Relaxed crystal structures

MgNiZnSi (P63mc), relaxed in r2SCAN:
{"group": "P6_3mc", "cell": {"a": 4.005, "c": 8.135}, "sites": [["Mg", "2b", "1/3", "2/3", 0.225], ["Ni", "2b", "1/3", "2/3", 0.5505], ["Zn", "2b", "1/3", "2/3", 0.8909], ["Si", "2a", 0, 0, 0.0308]]}
